Relaxed structures from a DFT study of an O vacancy near the interface of amorphous Al2O3 on amorphous InGaZnO4

They can include metastable forms and reference structures, such as a clean host or a free molecule. Learned potentials proposed many of the starting structures, and made any amorphous part.

A periodic cell (Al52Ga20In20O157Zn20, charge +1, net moment 1 μB), relaxed in r2SCAN:
269
Lattice="11 0 0 0 11 0 0 0 25.6374" pbc="T T T"
O 7.576 9.511 0.218
O 0.287 9.942 0.212
Ga 8.281 3.789 0.327
In 2.56 3.987 0.488
O 5.68 7.188 0.599
Zn 6.953 0.292 0.675
Zn 3.543 0.578 0.701
Ga 5.681 5.321 1.088
O 8.945 5.369 1.09
In 3.573 7.542 1.069
O 1.395 7.745 1.117
In 9.418 9.117 1.058
O 5.855 3.27 1.168
In 10.939 6.174 1.193
O 3.827 5.418 1.301
O 3.078 2.248 1.629
O 9.086 2.696 1.602
Zn 10.986 2.919 1.645
O 3.346 9.825 1.566
O 0.411 0.994 1.733
Zn 1.467 9.662 1.836
O 0.931 4.498 2.174
O 5.819 0.311 2.325
O 9.639 7.573 2.541
O 8.805 10.629 2.455
Ga 5.812 2.143 2.563
O 6.391 5.59 2.862
Zn 8.439 5.844 2.972
Ga 10.378 0.331 3.088
O 4.31 7.729 3.079
Ga 2.853 2.06 3.426
Zn 8.856 2.91 3.512
O 0.402 9.751 3.491
In 4.299 9.91 3.458
O 1.036 6.754 3.687
O 7.177 2.095 3.8
O 4.604 2.716 3.873
Zn 5.012 4.719 3.994
Ga 1.347 4.912 3.959
Ga 10.716 8.015 3.994
O 2.919 0.381 4.111
In 7.395 10.924 4.12
Zn 2.853 7.173 4.228
O 9.349 4.579 4.268
In 6.019 7.336 4.336
O 1.658 3.047 4.365
O 10.117 1.493 4.486
O 3.223 5.252 4.543
O 6.03 9.402 4.462
O 7.928 6.921 5.015
Zn 1.621 10.232 5.013
O 2.971 8.864 5.129
Ga 5.721 2.431 5.481
O 6.198 4.225 5.532
O 8.751 10.071 5.515
Zn 0.099 3.015 5.634
O 10.658 8.16 5.799
O 6.539 0.869 5.882
O 0.854 4.939 5.873
In 8.238 5 5.975
O 5.137 6.872 6.239
In 2.805 4.08 6.33
In 9.801 0.567 6.486
O 4.136 2.346 6.563
In 8.648 8.245 6.626
Zn 0.27 6.544 6.725
O 0.857 10.768 6.715
In 3.845 8.31 6.933
O 9.7 2.681 7.009
Zn 2.73 0.98 7.097
O 1.498 2.562 7.154
O 9.392 6.304 7.378
O 4.14 10.448 7.359
Zn 5.645 5.479 7.556
O 1.744 7.659 7.636
In 6.353 10.82 7.617
O 7.391 4.486 7.863
Ga 0.837 9.298 7.873
O 3.971 4.558 7.986
O 7.059 8.84 7.963
O 8.411 0.42 8.102
In 8.087 2.569 8.479
Ga 4.457 2.8 8.482
O 6.073 1.843 8.55
O 10.189 9.022 8.694
In 0.271 3.053 8.767
Zn 8.561 5.548 9.037
O 4.125 8.309 9.049
O 3.349 1.333 9.241
Ga 3.804 10.259 9.219
O 1.948 9.864 9.299
O 10.868 1.101 9.403
O 6.037 6.115 9.566
Zn 2.359 7.467 9.566
O 9.483 3.8 9.664
In 6.17 8.185 9.757
In 9.305 10.892 9.944
O 5.529 10.388 10.014
Zn 1.535 0.588 10.057
O 1.676 3.59 10.22
Ga 10.23 7.902 10.214
O 4.751 3.459 10.33
O 8.77 6.824 10.439
Zn 6.108 1.368 10.482
O 8.043 1.53 10.546
O 0.761 6.974 10.619
Ga 4.931 5.242 10.729
O 3.305 6.257 10.874
Ga 3.217 2.646 11.133
O 9.74 9.39 11.342
In 9.183 2.939 11.63
O 2.237 1.166 11.727
In 1.466 5.117 11.661
O 3.167 9.273 11.755
O 4.967 1.349 12.012
O 5.683 8.338 11.952
Zn 4.841 10.334 12.05
Ga 3.957 7.492 12.119
Zn 8.948 5.892 12.152
O 7.794 4.353 12.426
O 10.484 4.54 12.447
O 10.258 1.289 12.489
O 3.018 3.878 12.496
O 5.237 5.878 12.574
Ga 1.041 1.312 13.043
Ga 9.493 8.951 13.113
Ga 1.882 9.148 13.058
O 8.278 7.536 13.188
Ga 6.481 7.129 13.289
O 0.239 8.23 13.433
Ga 5.881 1.548 13.602
O 7.69 1.916 13.649
O 2.794 7.529 13.586
Zn 4.251 4.415 13.804
O 1.324 5.307 14.037
O 1.477 10.703 13.98
O 5.575 10.75 13.989
Al 7.441 3.799 14.068
O 0.68 2.588 14.3
O 5.713 3.259 14.344
Al 10.775 4.32 14.276
In 9.489 1.314 14.5
Al 0.577 6.869 14.497
O 9.419 10.181 14.477
O 10.033 6.077 14.811
O 5.488 7.801 14.809
O 9.157 3.575 14.857
O 7.083 5.638 14.901
Al 5.119 9.547 15.102
O 3.987 5.774 15.345
Al 3.337 7.494 15.344
O 3.354 9.346 15.258
Al 1.978 10.426 15.729
O 2.861 3.496 15.779
Al 2.067 5.109 15.77
Al 8.58 6.319 15.801
O 1.682 6.93 15.892
Al 1.239 2.497 16.064
Al 5.662 6.121 16.05
O 0.4 4.202 16.192
O 8.726 8.074 16.221
Al 9.665 9.607 16.156
O 2.207 1.033 16.299
O 0.44 9.71 16.41
O 10.417 1.775 16.453
Al 9.617 3.433 16.698
O 5.639 9.587 16.773
O 8.239 10.439 16.881
O 8.636 4.988 17.034
O 5.539 4.554 17.099
Al 7.271 8.834 17.131
O 7.84 2.55 17.162
Al 3.94 3.736 17.157
O 6.724 6.952 17.249
O 3.883 7.572 17.225
Al 7.16 4.095 17.669
O 2.594 5.065 17.727
O 2.77 10.129 17.671
Al 7.86 0.909 17.841
Al 4.249 9.204 17.836
O 1.431 2.581 18.043
O 4.162 2.267 18.064
Al 2.584 1.058 18.154
Al 0.974 9.563 18.154
Al 2.694 6.797 18.298
O 10.138 3.45 18.499
O 1.365 7.897 18.547
Al 1.067 4.273 18.59
O 6.35 0.504 18.657
Al 10.815 1.771 18.742
O 10.223 9.121 18.711
O 0.893 0.231 18.824
O 0.07 5.705 18.76
O 9.282 0.834 18.901
O 7.161 8.756 18.888
Al 7.234 6.935 19.046
O 7.463 4.663 19.303
Al 9.388 4.997 19.251
O 8.948 6.768 19.276
Al 10.678 7.406 19.252
Al 5.063 1.542 19.502
O 4.635 9.26 19.598
O 3.35 0.81 19.832
Al 9.41 10.291 19.777
O 3.464 6.692 19.891
Al 6.39 10.044 19.929
O 5.987 6.432 20.216
O 1.845 4.264 20.286
O 0.45 1.926 20.473
O 5.989 2.8 20.455
Al 0.966 0.194 20.744
Al 6.172 4.645 20.748
O 7.957 10.428 20.712
Al 4.878 7.746 20.754
O 2.04 9.736 20.795
O 5.503 0.366 20.929
O 9.788 4.696 20.957
Al 2.939 5.476 21.039
O 0.105 7.421 20.974
Al 3.746 10.408 20.972
O 10.453 10.366 21.138
Al 1.304 3.03 21.479
O 6.237 8.791 21.477
O 4.382 4.585 21.571
Al 6.6 1.659 21.843
Al 1.634 8.176 21.761
Al 0.065 5.78 21.851
O 3.629 8.314 21.956
O 1.854 6.304 22.148
O 8.255 2.368 22.265
O 7.183 4.906 22.262
Al 7.569 9.662 22.253
Al 8.846 4.212 22.403
O 1.025 0.475 22.54
O 2.715 2.477 22.453
O 0.489 4.028 22.65
O 3.838 10.928 22.777
Al 4.153 3.41 22.898
Al 10.61 10.265 22.92
O 9.06 9.104 23.038
O 6.942 0.141 23.083
O 5.611 2.443 23.122
O 9.775 5.96 23.092
Al 2.478 0.898 23.319
O 0.759 8.854 23.26
O 5.025 6.479 23.449
Al 4.144 7.944 23.606
Al 6.564 5.793 23.688
Al 9.271 7.476 23.789
Al 5.308 10.861 23.786
Al 8.71 1.766 23.89
O 10.004 0.572 24.189
O 9.315 3.578 24.192
O 7.564 7.194 24.185
O 5.356 9.143 24.248
Al 0.095 3.98 24.343
O 4.045 3.53 24.66
O 2.828 8.054 24.733
O 2.153 0.589 24.974
Al 5.708 2.7 25.015
Al 1.048 8.404 25.01
O 6.673 4.629 25.059
O 5.175 0.869 25.24
O 7.501 1.994 25.187
O 0.979 5.203 25.216
O 10.265 7.685 25.239
Al 6.561 8.255 25.21
O 0.582 2.616 25.34
Al 0.45 0.782 25.514

A periodic cell (Al52Ga20In20O157Zn20, charge +1, net moment 1 μB), relaxed in r2SCAN:
269
Lattice="11 0 0 0 11 0 0 0 25.6374" pbc="T T T"
O 7.599 9.528 0.215
O 0.307 9.956 0.229
Ga 8.309 3.801 0.338
In 2.578 3.987 0.488
O 5.715 7.202 0.646
Zn 7.004 0.31 0.703
Zn 3.585 0.571 0.707
Ga 5.697 5.326 1.106
O 8.966 5.37 1.134
In 3.592 7.541 1.082
O 1.409 7.758 1.142
In 9.432 9.131 1.059
O 5.877 3.278 1.184
In 10.952 6.19 1.208
O 3.842 5.418 1.31
O 3.082 2.241 1.625
O 9.092 2.699 1.626
Zn 10.989 2.928 1.649
O 3.352 9.832 1.591
O 0.416 1.007 1.748
Zn 1.472 9.675 1.857
O 0.935 4.503 2.167
O 5.819 0.315 2.331
O 8.777 10.662 2.432
Ga 5.796 2.145 2.569
O 9.594 7.593 2.55
O 6.375 5.575 2.901
Zn 8.425 5.85 3.002
Ga 10.348 0.352 3.08
O 4.272 7.703 3.097
Ga 2.815 2.058 3.416
Zn 8.81 2.914 3.518
O 0.355 9.757 3.482
In 4.267 9.897 3.493
O 0.962 6.74 3.675
O 7.141 2.096 3.842
O 4.566 2.728 3.848
Zn 4.963 4.712 4.01
Ga 1.308 4.901 3.955
Ga 10.666 8.027 4.001
O 2.88 0.381 4.116
In 7.348 10.904 4.105
Zn 2.783 7.161 4.187
O 1.601 3.033 4.345
O 9.303 4.564 4.314
In 5.966 7.301 4.368
O 6.018 9.35 4.412
O 10.065 1.487 4.495
O 3.17 5.246 4.553
Zn 1.571 10.235 5.002
O 7.871 6.9 5.059
O 2.901 8.847 5.098
Ga 5.649 2.408 5.455
O 8.7 10.049 5.492
Zn 0.002 3.023 5.604
O 6.144 4.198 5.57
O 6.282 0.752 5.79
O 10.593 8.141 5.801
O 0.788 4.929 5.855
In 8.173 4.985 6.013
In 2.71 4.077 6.337
O 5.045 6.85 6.259
In 9.711 0.548 6.488
O 4.033 2.357 6.495
Zn 0.214 6.523 6.738
In 8.595 8.239 6.657
O 0.747 10.74 6.679
In 3.684 8.246 6.935
Zn 2.604 0.979 7.019
O 9.605 2.653 7.01
O 1.38 2.529 7.095
O 3.925 10.426 7.298
O 9.348 6.271 7.39
Zn 5.57 5.472 7.589
O 1.651 7.642 7.627
In 6.156 10.801 7.589
Ga 0.7 9.255 7.818
O 7.339 4.518 7.923
O 6.922 8.818 7.906
O 8.202 0.439 7.987
O 3.891 4.532 7.999
Ga 4.391 2.772 8.386
O 5.992 1.856 8.489
In 7.997 2.577 8.505
O 10.019 8.919 8.574
In 0.146 2.799 8.744
O 3.988 8.323 9.023
O 3.24 1.376 9.09
Zn 8.611 5.522 9.077
Ga 3.543 10.337 9.15
O 10.599 0.881 9.347
O 1.74 9.81 9.305
O 5.835 6.067 9.598
O 9.463 3.758 9.667
Zn 2.291 7.596 9.734
In 6.017 8.145 9.682
O 5.324 10.435 9.857
In 8.884 10.765 9.861
O 1.515 3.548 10.12
Ga 10.171 7.907 10.169
O 4.588 3.277 10.354
Zn 5.94 1.438 10.467
O 7.904 1.599 10.543
O 0.641 6.902 10.53
O 8.689 6.864 10.468
Zn 0.767 10.992 10.559
Ga 2.893 2.414 10.748
Ga 4.778 5.084 10.724
O 3.129 6.133 10.932
O 10.175 9.544 11.267
O 2.214 0.814 11.493
In 1.333 5.057 11.577
O 3.08 9.047 11.629
In 9.207 2.905 11.651
Zn 4.591 10.219 11.768
O 5.576 8.249 11.902
O 5.137 0.993 12.166
Zn 8.753 5.984 12.22
Ga 4.011 7.112 12.334
O 10.593 1.429 12.393
O 2.674 3.181 12.529
O 7.834 4.339 12.459
O 10.487 4.555 12.485
O 4.915 5.447 12.578
Ga 1.456 1.622 12.982
O 8.426 7.921 13.097
Ga 2.045 9.224 13.102
Ga 9.816 9.162 13.059
Ga 6.72 8.433 13.334
Ga 6.272 1.271 13.545
O 0.417 8.302 13.474
O 7.99 1.871 13.577
Zn 4.187 3.859 13.624
O 2.925 7.624 13.725
O 1.429 5.344 13.997
O 6.211 10.327 14.003
O 1.709 10.833 13.971
Al 7.513 3.792 14.111
O 5.838 2.985 14.262
Al 10.845 4.38 14.306
In 9.849 1.393 14.447
O 0.732 2.596 14.393
Al 0.668 6.901 14.499
O 9.618 10.295 14.489
O 10.098 6.128 14.782
O 5.738 7.862 14.839
O 9.271 3.575 14.911
O 7.253 5.463 15.011
Al 5.256 9.553 15.234
O 3.51 9.445 15.307
O 4.066 5.901 15.434
Al 3.373 7.566 15.489
O 3.011 3.556 15.719
Al 2.225 5.177 15.746
Al 2.098 10.526 15.732
Al 5.804 6.102 15.923
Al 8.669 6.323 15.851
O 1.717 6.962 15.929
Al 1.349 2.57 16.127
O 0.534 4.275 16.205
O 8.828 8.111 16.209
Al 9.766 9.657 16.167
O 2.341 1.12 16.319
O 0.558 9.782 16.4
O 10.567 1.823 16.571
Al 9.719 3.456 16.738
O 5.73 9.637 16.885
O 8.325 10.462 16.898
O 5.645 4.567 17.061
O 8.809 5.033 17.128
O 7.951 2.603 17.194
Al 4.048 3.796 17.156
O 6.83 6.953 17.216
Al 7.374 8.836 17.167
O 3.896 7.687 17.3
Al 7.257 4.16 17.655
O 2.698 5.101 17.739
O 2.86 10.219 17.7
Al 7.95 0.948 17.848
Al 4.312 9.278 17.915
O 4.271 2.324 18.064
O 1.566 2.645 18.064
Al 1.062 9.63 18.149
Al 2.692 1.127 18.175
Al 2.742 6.836 18.341
O 10.271 3.507 18.531
Al 1.153 4.324 18.602
O 1.44 7.975 18.578
O 6.444 0.549 18.678
Al 10.905 1.804 18.711
O 10.294 9.185 18.686
O 0.98 0.281 18.839
O 0.181 5.778 18.774
O 9.36 0.88 18.921
O 7.202 8.75 18.918
Al 7.295 6.915 19.055
Al 9.482 5.067 19.212
O 7.505 4.769 19.291
O 9.03 6.832 19.266
Al 10.754 7.475 19.259
Al 5.164 1.604 19.504
O 4.694 9.326 19.663
O 3.45 0.888 19.845
Al 9.485 10.335 19.782
O 3.512 6.735 19.927
Al 6.466 10.075 19.95
O 1.902 4.306 20.312
O 6.036 6.481 20.251
O 0.518 1.958 20.472
O 6.072 2.861 20.469
O 8.035 10.44 20.724
Al 1.024 0.236 20.76
Al 6.226 4.698 20.765
Al 4.93 7.794 20.792
O 2.131 9.803 20.836
O 5.592 0.425 20.946
O 9.831 4.762 20.939
O 0.172 7.481 20.986
Al 3.826 10.503 20.982
Al 2.989 5.515 21.072
O 10.526 10.38 21.145
Al 1.347 3.067 21.488
O 6.284 8.84 21.523
O 4.436 4.623 21.599
Al 0.107 5.827 21.845
Al 1.704 8.217 21.783
Al 6.659 1.712 21.86
O 3.667 8.3 22.001
O 1.886 6.324 22.177
O 8.317 2.403 22.276
O 7.24 4.937 22.28
Al 7.634 9.7 22.273
Al 8.915 4.253 22.399
O 2.754 2.515 22.477
O 1.064 0.518 22.561
O 0.489 4.04 22.652
O 3.9 10.976 22.789
Al 4.199 3.442 22.915
Al 10.666 10.292 22.93
O 7.006 0.175 23.11
O 5.664 2.483 23.138
O 9.816 5.991 23.093
O 9.117 9.129 23.057
Al 2.524 0.929 23.337
O 0.815 8.888 23.283
O 5.069 6.487 23.522
Al 4.178 7.948 23.643
Al 6.615 5.803 23.714
Al 9.307 7.499 23.799
Al 5.366 10.876 23.801
Al 8.747 1.789 23.903
O 10.043 0.596 24.204
O 9.347 3.608 24.221
O 7.606 7.21 24.212
O 5.38 9.161 24.278
Al 0.126 3.998 24.352
O 4.08 3.54 24.677
O 2.856 8.06 24.765
O 2.187 0.594 24.988
Al 5.743 2.712 25.03
Al 1.076 8.419 25.029
O 6.708 4.644 25.089
O 7.538 2.013 25.203
O 1.004 5.222 25.227
Al 6.584 8.261 25.231
O 5.215 0.885 25.254
O 10.296 7.696 25.254
O 0.619 2.634 25.353
Al 0.482 0.796 25.522

A periodic cell (Al52Ga20In20O157Zn20), relaxed in r2SCAN:
269
Lattice="11 0 0 0 11 0 0 0 25.6374" pbc="T T T"
O 7.615 9.548 0.234
O 0.325 9.963 0.243
Ga 8.307 3.795 0.308
In 2.584 3.967 0.483
Zn 6.922 0.323 0.585
Zn 3.668 0.543 0.672
O 5.742 7.214 0.677
Ga 5.699 5.319 1.124
O 8.979 5.364 1.099
In 3.592 7.524 1.077
In 9.439 9.124 1.111
O 5.9 3.279 1.183
In 10.969 6.173 1.205
O 1.41 7.745 1.152
O 3.842 5.413 1.308
O 3.381 9.758 1.496
O 3.112 2.226 1.582
O 9.043 2.671 1.597
Zn 10.938 2.893 1.643
O 0.435 0.991 1.75
Zn 1.518 9.671 1.862
O 5.613 0.348 2.076
O 0.908 4.445 2.175
Ga 5.784 2.1 2.547
O 9.667 7.547 2.575
O 8.849 10.521 2.619
O 6.359 5.551 2.93
Zn 8.439 5.809 2.959
Ga 10.428 0.306 3.119
O 4.303 7.707 3.113
In 4.43 9.897 3.332
Ga 2.851 1.972 3.359
Zn 8.753 2.803 3.5
O 0.457 9.716 3.528
O 1.025 6.647 3.726
O 7.086 1.906 3.86
O 4.577 2.645 3.866
O 2.962 0.262 3.967
Ga 1.28 4.77 3.965
Ga 10.781 7.979 4.008
Zn 4.964 4.655 4.078
O 9.177 4.497 4.244
Zn 2.849 7.083 4.241
O 1.626 2.865 4.341
In 6.044 7.331 4.306
O 6.197 9.4 4.271
O 9.962 1.461 4.431
In 7.633 10.899 4.45
O 3.133 5.13 4.571
Zn 1.722 10.232 5.016
O 7.917 6.888 5.053
O 2.965 8.767 5.176
Ga 5.628 2.231 5.49
Zn 10.964 2.627 5.645
O 6.107 4.045 5.595
O 0.665 4.64 5.795
O 10.699 8.023 5.832
In 8.118 4.931 5.949
O 8.836 10.043 5.916
O 6.469 0.721 6.079
O 5.114 6.705 6.142
In 2.643 3.807 6.255
O 3.989 2.109 6.493
Zn 0.191 6.26 6.634
In 8.623 8.107 6.734
O 0.877 10.563 6.737
In 3.831 8.11 6.93
O 1.322 2.34 7.147
O 9.559 2.318 7.164
Zn 2.546 0.707 7.318
O 9.355 6.136 7.343
In 9.782 0.17 7.369
Zn 5.534 5.265 7.471
O 1.741 7.26 7.493
Ga 0.763 8.86 7.531
O 3.97 10.208 7.571
O 3.833 4.389 7.897
O 7.346 4.436 7.86
O 6.871 8.589 7.877
In 6.139 10.675 7.873
Ga 4.292 2.635 8.356
O 10.088 8.776 8.396
In 7.911 2.513 8.528
O 8.062 0.224 8.635
O 5.902 1.79 8.628
In 0.098 2.781 8.775
Zn 8.577 5.483 9.039
O 4.002 7.887 9.024
O 3.147 1.346 9.132
O 1.696 9.435 9.16
O 10.492 0.809 9.377
Ga 3.549 9.727 9.423
Zn 2.202 7.148 9.48
O 9.497 3.834 9.644
O 5.867 5.813 9.579
In 6.112 7.867 9.686
O 5.423 10 9.898
O 1.437 3.605 10.128
Ga 10.121 7.896 10.06
Zn 0.766 10.685 10.28
O 4.427 3.224 10.36
O 0.528 6.771 10.409
O 8.552 6.923 10.38
Zn 5.804 1.827 10.636
O 7.729 2.112 10.643
In 8.716 0.134 10.676
Ga 2.705 2.336 10.701
Ga 4.715 4.982 10.697
O 3.107 6.074 10.971
O 10.201 9.47 11.187
O 1.816 0.818 11.361
O 3.176 9.393 11.415
In 1.273 5.078 11.616
In 9.17 3.199 11.678
Zn 4.909 10.133 11.805
O 5.617 7.97 11.93
O 5.408 0.908 12.244
Zn 8.684 6.042 12.236
O 10.306 1.541 12.404
Ga 4.103 6.873 12.409
O 2.619 3.001 12.51
O 10.389 4.726 12.512
O 7.719 4.417 12.607
O 4.885 5.21 12.569
Ga 7.13 0.531 12.863
Ga 1.273 1.578 12.932
Ga 2.131 9.319 12.908
Ga 9.862 9.163 13.011
O 8.503 7.857 13.086
O 0.516 8.346 13.337
Ga 6.756 8.188 13.381
Zn 4.065 3.696 13.617
O 3.067 7.774 13.571
O 1.447 5.407 13.847
O 7.758 1.908 13.904
O 6.406 10.024 13.855
O 1.718 10.857 13.873
O 0.658 2.643 14.335
Al 7.364 3.814 14.256
Al 10.846 4.48 14.329
Al 0.741 6.959 14.404
O 9.659 10.337 14.418
In 9.736 1.514 14.513
O 5.635 3.33 14.791
O 10.174 6.236 14.801
O 9.248 3.688 14.944
O 5.681 7.835 14.896
O 7.282 5.615 15.046
O 3.589 9.555 15.211
Al 5.337 9.597 15.163
O 4.093 5.972 15.436
Al 3.475 7.662 15.395
O 3.048 3.614 15.633
Al 2.134 10.583 15.635
Al 8.73 6.4 15.838
O 1.805 7.089 15.779
Al 2.374 5.278 15.892
Al 5.819 6.171 16.009
Al 1.377 2.671 16.058
O 0.569 4.358 16.123
Al 9.805 9.72 16.107
O 2.33 1.195 16.191
O 8.832 8.191 16.18
Al 4.704 3.344 16.347
O 0.591 9.858 16.336
O 10.578 1.917 16.567
Al 9.763 3.567 16.749
O 5.797 9.746 16.816
O 8.396 10.56 16.846
O 5.732 4.629 17.095
O 7.999 2.72 17.227
O 8.867 5.154 17.156
Al 7.418 8.93 17.16
O 6.834 7.061 17.28
O 3.932 7.814 17.251
O 2.904 10.328 17.605
O 4.485 2.181 17.687
Al 7.331 4.284 17.706
O 2.524 5.354 17.71
Al 8.05 1.041 17.812
Al 4.362 9.401 17.849
Al 2.788 1.243 18.017
O 1.63 2.737 18
Al 1.089 9.737 18.084
Al 2.779 6.98 18.314
O 10.341 3.607 18.52
O 6.563 0.615 18.646
Al 1.212 4.452 18.573
O 1.466 8.1 18.555
O 10.318 9.276 18.637
Al 10.987 1.897 18.674
O 1.032 0.36 18.806
O 0.172 5.88 18.81
O 9.431 0.971 18.908
O 7.259 8.875 18.91
Al 7.332 7.036 19.081
Al 9.528 5.183 19.231
Al 5.26 1.708 19.325
O 7.568 4.894 19.329
O 9.057 6.957 19.323
Al 10.791 7.582 19.259
O 4.73 9.452 19.612
O 3.551 1.065 19.689
Al 9.526 10.417 19.75
O 3.54 6.858 19.906
Al 6.521 10.185 19.926
O 1.937 4.388 20.293
O 6.062 6.6 20.266
O 0.572 2.029 20.447
O 6.093 2.972 20.361
Al 1.049 0.306 20.73
Al 6.243 4.806 20.741
O 8.088 10.531 20.716
Al 4.931 7.913 20.76
O 2.224 9.931 20.815
O 5.634 0.549 20.877
O 9.874 4.827 20.945
Al 3.883 10.708 20.868
Al 3.021 5.609 21.028
O 0.232 7.579 20.984
O 10.574 10.414 21.114
Al 1.386 3.148 21.46
O 6.288 8.964 21.502
O 4.462 4.717 21.574
Al 6.666 1.83 21.78
Al 0.144 5.904 21.837
Al 1.765 8.299 21.776
O 3.683 8.307 22.013
O 8.334 2.462 22.226
O 1.915 6.376 22.165
Al 7.676 9.77 22.244
O 7.266 5.001 22.268
O 2.787 2.566 22.443
Al 8.943 4.311 22.384
O 1.08 0.58 22.543
O 3.934 0.051 22.7
O 0.525 4.084 22.651
Al 4.212 3.526 22.882
Al 10.7 10.336 22.905
O 9.141 9.165 23.033
O 7.039 0.236 23.081
O 5.698 2.601 23.07
O 9.846 6.051 23.084
Al 2.552 0.974 23.31
O 0.854 8.949 23.283
O 5.086 6.504 23.586
Al 4.182 7.955 23.65
Al 6.638 5.83 23.72
Al 5.386 10.889 23.709
Al 8.739 1.795 23.845
Al 9.318 7.546 23.797
O 10.052 0.615 24.176
O 9.361 3.629 24.191
O 7.621 7.243 24.219
Al 0.142 3.993 24.341
O 5.386 9.191 24.272
O 4.09 3.581 24.651
O 2.852 8.045 24.76
O 2.221 0.603 24.961
Al 5.753 2.759 24.98
Al 1.082 8.438 25.031
O 5.209 0.941 25.115
O 7.535 2.039 25.148
O 6.714 4.655 25.083
O 1.016 5.21 25.237
Al 6.585 8.282 25.238
O 10.302 7.724 25.258
O 0.621 2.628 25.352
Al 0.515 0.791 25.512
